Relaxed point defects in Si4Al7As7 (P3m1)

Each is one defect in a periodic cell, named by the atoms that it adds and removes. Nearby atoms may have rearranged, and its site needn't be the most stable one. Unless it was free, the lattice is the bulk crystal's, which may come from another functional.

One Al vacancy (Al48As49Si28, net moment 0.9 μB), relaxed in r2SCAN:
125
Lattice="9.9404 -3.4435 0 -1.9881 10.3304 0 -1.9881 -3.4435 29.3223" pbc="T T T"
Si 5.965 -1.153 0.684
Si 0.01 2.297 0.682
Si 3.982 2.306 0.686
Si 7.952 2.301 0.684
Si 2 5.735 0.687
Si 5.958 5.735 0.686
Si 0.003 9.183 0.683
Si 0.004 9.182 3.049
Si 5.971 -1.157 3.055
Si 0.013 2.303 3.055
Si 3.979 2.293 3.054
Si 7.947 2.298 3.055
Si 1.991 5.743 3.055
Si 5.972 5.739 3.054
Si 7.96 -2.296 3.787
Si 1.993 1.146 3.794
Si 5.966 1.145 3.79
Si 0.003 4.595 3.79
Si 3.98 4.591 3.789
Si 7.958 4.593 3.795
Si 1.99 8.036 3.795
Al 7.962 -2.296 6.28
Al 1.99 1.147 6.278
Al 5.964 1.143 6.28
Al 0.001 4.596 6.28
Al 3.979 4.591 6.277
Al -1.984 8.033 6.277
Al 1.991 8.036 6.277
As 0.004 -0.002 7.132
As 3.977 0 7.133
As 7.955 0 7.128
As 1.99 3.444 7.126
As 5.967 3.441 7.126
As 0.004 6.889 7.132
As 3.981 6.888 7.125
Al 0.002 -0.001 9.589
Al 3.977 0 9.589
Al 7.954 0 9.589
Al 1.989 3.445 9.586
Al 5.966 3.442 9.586
Al 0.003 6.887 9.589
Al 3.98 6.887 9.586
As 1.99 -1.148 10.434
As 5.966 -1.148 10.431
As 0.002 2.296 10.431
As 3.977 2.296 10.431
As -1.986 5.739 10.431
As 1.992 5.74 10.431
As 5.966 5.738 10.431
Al 1.989 -1.149 12.895
Al 5.965 -1.149 12.894
Al 0.001 2.296 12.894
Al 3.977 2.296 12.894
Al -1.988 5.739 12.893
Al 1.99 5.739 12.893
Al 5.965 5.738 12.893
As 3.977 -2.296 13.738
As 7.953 -2.296 13.737
As 1.989 1.148 13.737
As 5.965 1.147 13.736
As 0.001 4.591 13.736
As 3.977 4.591 13.738
As -1.988 8.034 13.737
Al 3.976 -2.298 16.201
Al 7.951 -2.296 16.2
Al 1.987 1.147 16.201
Al 5.964 1.148 16.2
Al -0.001 4.591 16.2
Al 3.977 4.591 16.202
Al -1.988 8.033 16.201
As 5.964 -3.444 17.045
As -0.002 -0.001 17.04
As 3.976 -0.001 17.04
As -1.989 3.443 17.043
As 1.988 3.444 17.04
As 5.964 3.442 17.045
As -0.001 6.885 17.044
Al 5.963 -3.444 19.509
Al 0.003 0.002 19.504
Al 3.969 0.002 19.505
Al -1.989 3.442 19.509
Al 1.986 3.437 19.505
Al 5.961 3.442 19.512
Al -0.001 6.887 19.51
As 7.952 -4.592 20.349
As 1.986 -1.15 20.346
As 5.961 -1.147 20.348
As -0.002 2.295 20.345
As 3.974 2.294 20.349
As 1.986 5.736 20.349
As -1.99 5.738 20.352
Al 3.969 -4.589 22.813
Al 7.949 -4.598 22.813
Al 5.965 -1.146 22.812
Al 1.988 -1.043 22.817
Al 0.088 2.239 22.817
Al 3.879 2.242 22.822
Al -1.991 5.737 22.816
As 0.017 -2.287 23.635
As 3.96 -2.281 23.637
As -1.972 1.151 23.635
As 5.943 1.157 23.638
As -0.002 4.568 23.637
As 3.967 4.571 23.637
As 1.982 1.145 23.837
Al 0.021 -2.219 26.085
Al 3.973 -2.196 26.09
Al -1.906 1.105 26.087
Al 5.88 1.122 26.089
Al 0.06 4.532 26.088
Al 3.892 4.538 26.09
As 2.005 -3.454 26.891
As 5.964 -3.444 26.893
As 0.19 0.1 26.869
As 3.783 0.12 26.871
As 1.978 3.219 26.872
As -2.005 3.436 26.891
As 5.965 3.461 26.891
Si 0.013 0.005 29.226
Si 3.975 0.003 29.224
Si 1.991 3.437 29.225
Si 1.994 -3.441 29.273
Si 5.968 -3.443 29.272
Si -1.985 3.44 29.273
Si 5.964 3.445 29.272
